Relaxed surfaces of NdNi2Sb2 (P4/nmm)

Miller indices refer to the conventional cell with roughly a = 4.4 Å, c = 9.8 Å. A slab's termination, or an adsorbate's site, needn't be the most stable one. Unless it was free, the lattice is the bulk crystal's, which may come from another functional.

A (101) slab with O added as an adsorbate (Nd8Ni16OSb16), relaxed in RPBE with the first 22 atoms held:
41
Lattice="9.0263 0 0 0 11.1184 0 0 0 23.6655" pbc="T T F"
Nd 3.385 5.662 7.006
Nd 7.898 5.662 7.006
Sb 3.385 2.433 7.32
Sb 7.898 2.433 7.32
Sb 3.385 9.143 7.752
Sb 7.898 9.143 7.752
Ni 1.128 7.869 7.904
Ni 5.641 7.869 7.904
Ni 1.128 3.582 7.998
Ni 5.641 3.582 7.998
Ni 3.385 0.331 9.006
Ni 7.898 0.331 9.006
Sb 1.128 5.737 9.277
Sb 5.641 5.737 9.277
Ni 3.385 7.106 9.334
Ni 7.898 7.106 9.334
Sb 1.128 1.462 9.468
Sb 5.641 1.462 9.468
Nd 1.128 9.364 10.455
Nd 5.641 9.364 10.455
Nd 3.385 3.713 10.71
Nd 7.898 3.713 10.71
Sb 3.385 0.524 11.679
Sb 7.898 0.523 11.671
Ni 1.12 5.979 11.844
Ni 5.651 5.979 11.844
Sb 3.385 7.326 11.823
Sb 7.898 7.351 12.018
Ni 1.129 1.612 12.13
Ni 5.641 1.612 12.129
Ni 3.385 9.526 13.058
Ni 7.898 9.59 13.122
Ni 7.898 5.15 13.224
Sb 1.133 3.897 13.329
Sb 5.638 3.897 13.329
Ni 3.385 5.244 13.379
Sb 1.14 10.641 13.816
Sb 5.629 10.641 13.816
Nd 1.476 7.36 14.365
Nd 5.295 7.36 14.365
O 3.385 6.575 15.12
